Relaxed structures: Pnma TiSi(001) on R-3m Sb(0001)

2 cells of TiSi(001) on 3 of Sb(0001), with [1-10] along [10-10]; the film is strained by +3.4% and −0.1% in the plane and −0.7% along its normal. The learned potential PET-MAD placed the film on the substrate, for up to three pairs of terminations. DFT then relaxed up to 6 Å on each side of the interface, with the rest of the substrate held and the rest of the film rigid, and the same atoms of each slab alone.

The interface (24 Sb, 20 Si and 20 Ti atoms), relaxed in r2SCAN+rVV10:
64
Lattice="0 7.4992 0 -6.4945 -3.7496 0 0 0 40.32" pbc="T T F"
Sb -6.494 -3.745 7.26
Sb -4.329 0.005 7.26
Sb -2.164 3.755 7.26
Sb -4.327 -2.495 8.761
Sb -6.492 1.255 8.761
Sb -2.162 1.255 8.761
Sb -6.49 -1.246 11.081
Sb -2.16 -1.246 11.081
Sb -4.325 2.503 11.081
Sb -4.33 0 12.571
Sb 0 0 12.571
Sb -2.165 3.75 12.571
Sb -4.33 -2.5 14.833
Sb -2.165 1.25 14.833
Sb 0 4.999 14.833
Sb -6.481 -1.245 16.34
Sb -4.308 2.504 16.331
Sb -2.159 6.219 16.416
Sb -2.106 3.685 18.476
Sb -4.462 0.106 18.559
Sb -0.247 7.147 19.119
Sb -4.366 4.949 19.644
Sb -2.375 1.236 20.365
Sb -0.08 4.293 20.556
Si -0.054 1.51 22.221
Ti -0.792 6.53 22.15
Si -3.336 -0.469 22.279
Ti -4.092 4.663 22.317
Si -4.926 2.397 23.18
Si -1.726 4.281 23.218
Ti -5.655 -0.134 23.321
Ti -2.402 1.726 23.285
Ti -6.112 -3.058 24.661
Ti -2.861 -1.203 24.689
Si -3.585 3.783 24.73
Si -0.331 5.685 24.651
Si -5.216 -0.87 25.732
Si -1.977 1.019 25.715
Ti -4.512 1.627 25.796
Ti -1.238 3.521 25.795
Ti -4.038 4.58 27.113
Ti -0.786 6.448 27.088
Si -3.317 -0.414 27.171
Si -0.07 1.461 27.171
Si -4.941 2.4 28.222
Si -1.694 4.275 28.222
Ti -5.662 -0.097 28.284
Ti -2.414 1.777 28.284
Ti -6.125 -3.049 29.588
Ti -2.877 -1.174 29.588
Si -3.6 3.826 29.626
Si -0.353 5.701 29.626
Si -5.214 -0.877 30.69
Si -1.967 0.998 30.69
Ti -4.495 1.622 30.716
Ti -1.247 3.497 30.716
Ti -4.018 4.552 32.029
Ti -0.771 6.427 32.029
Si -3.309 -0.424 32.225
Si -0.061 1.451 32.225
Ti -5.758 0.068 33.049
Ti -2.511 1.943 33.049
Si -4.97 2.45 33.14
Si -1.722 4.325 33.14

The strained slab of Pnma TiSi(001) alone (20 Si and 20 Ti atoms), relaxed in r2SCAN+rVV10:
40
Lattice="0 7.4992 0 -6.4945 -3.7496 0 0 0 24" pbc="T T F"
Si -3.361 -0.342 6.526
Si -0.114 1.533 6.526
Ti -4.155 4.785 6.609
Ti -0.908 6.66 6.609
Si -4.971 2.448 7.431
Si -1.724 4.323 7.431
Ti -5.653 -0.119 7.658
Ti -2.406 1.756 7.658
Ti -6.126 -3.045 8.973
Ti -2.879 -1.17 8.973
Si -3.599 3.826 8.985
Si -0.351 5.7 8.985
Si -5.231 -0.844 10.053
Si -1.984 1.03 10.053
Ti -4.511 1.658 10.072
Ti -1.264 3.533 10.072
Ti -4.047 4.6 11.404
Ti -0.799 6.475 11.404
Si -3.328 -0.393 11.475
Si -0.081 1.482 11.475
Si -4.953 2.421 12.526
Si -1.705 4.296 12.526
Ti -5.673 -0.076 12.588
Ti -2.425 1.799 12.588
Ti -6.136 -3.028 13.892
Ti -2.889 -1.153 13.892
Si -3.611 3.847 13.929
Si -0.364 5.722 13.929
Si -5.225 -0.856 14.993
Si -1.978 1.019 14.993
Ti -4.506 1.643 15.02
Ti -1.259 3.518 15.02
Ti -4.029 4.573 16.333
Ti -0.782 6.448 16.333
Si -3.32 -0.403 16.529
Si -0.073 1.472 16.529
Ti -5.769 0.089 17.353
Ti -2.522 1.964 17.353
Si -4.981 2.472 17.444
Si -1.734 4.346 17.444
